Relaxed surfaces of Pd3SiTe5 (P31m)

Miller indices refer to the conventional cell with roughly a = 6.9 Å, c = 5.2 Å. A slab's termination, or an adsorbate's site, needn't be the most stable one. Unless it was free, the lattice is the bulk crystal's, which may come from another functional.

A (0001) slab (6 Pd, 2 Si and 10 Te atoms), relaxed in RPBE with the first 6 atoms held:
18
Lattice="6.9913 0 0 -3.4956 6.0546 0 0 0 22.3337" pbc="T T F"
Si 0 0 9.468
Te 3.496 2.018 9.965
Te 0 4.036 9.965
Te 4.75 0 12.369
Te 1.121 1.941 12.369
Te -2.375 4.114 12.369
Te 4.77 0 7.14
Te 1.11 1.923 7.14
Te -2.385 4.131 7.14
Pd 2.316 0 8.577
Pd -1.158 2.006 8.577
Pd 2.337 4.049 8.577
Pd 2.343 0 13.854
Pd -1.172 2.03 13.854
Pd 2.324 4.025 13.854
Si 0 0 14.41
Te 3.496 2.018 15.28
Te 0 4.036 15.28

A (0001) slab (6 Pd, 2 Si and 10 Te atoms), relaxed in RPBE with the first 9 atoms held:
18
Lattice="6.9913 0 0 -3.4956 6.0546 0 0 0 22.3337" pbc="T T F"
Te 4.77 0 5.89
Te 1.11 1.923 5.89
Te -2.385 4.131 5.89
Pd 2.316 0 7.327
Pd -1.158 2.006 7.327
Pd 2.337 4.049 7.327
Si 0 0 8.218
Te 3.496 2.018 8.715
Te 0 4.036 8.715
Te 4.746 0 11.461
Te 1.123 1.945 11.461
Te -2.373 4.11 11.461
Pd 2.343 0 12.923
Pd -1.171 2.029 12.923
Pd 2.324 4.026 12.923
Si 0 0 13.496
Te 3.496 2.018 14.352
Te 0 4.036 14.352

A (0001) slab with H added as an adsorbate (1 H, 6 Pd, 2 Si and 10 Te atoms), relaxed in RPBE with the first 9 atoms held:
19
Lattice="6.9913 0 0 -3.4956 6.0546 0 0 0 22.3337" pbc="T T F"
Te 4.77 0 5.89
Te 1.11 1.923 5.89
Te -2.385 4.131 5.89
Pd 2.316 0 7.327
Pd -1.158 2.006 7.327
Pd 2.337 4.049 7.327
Si 0 0 8.218
Te 3.496 2.018 8.715
Te 0 4.036 8.715
Te 1.144 1.94 11.358
Te -2.351 4.071 11.368
Te 1.244 6.034 11.358
Pd -1.14 1.974 12.775
Pd 2.352 4.035 12.777
Pd -1.175 6.035 12.777
Si -3.483 6.033 13.641
Te 3.51 1.997 14.2
Te 0.012 4.014 14.2
H -3.481 6.029 15.156
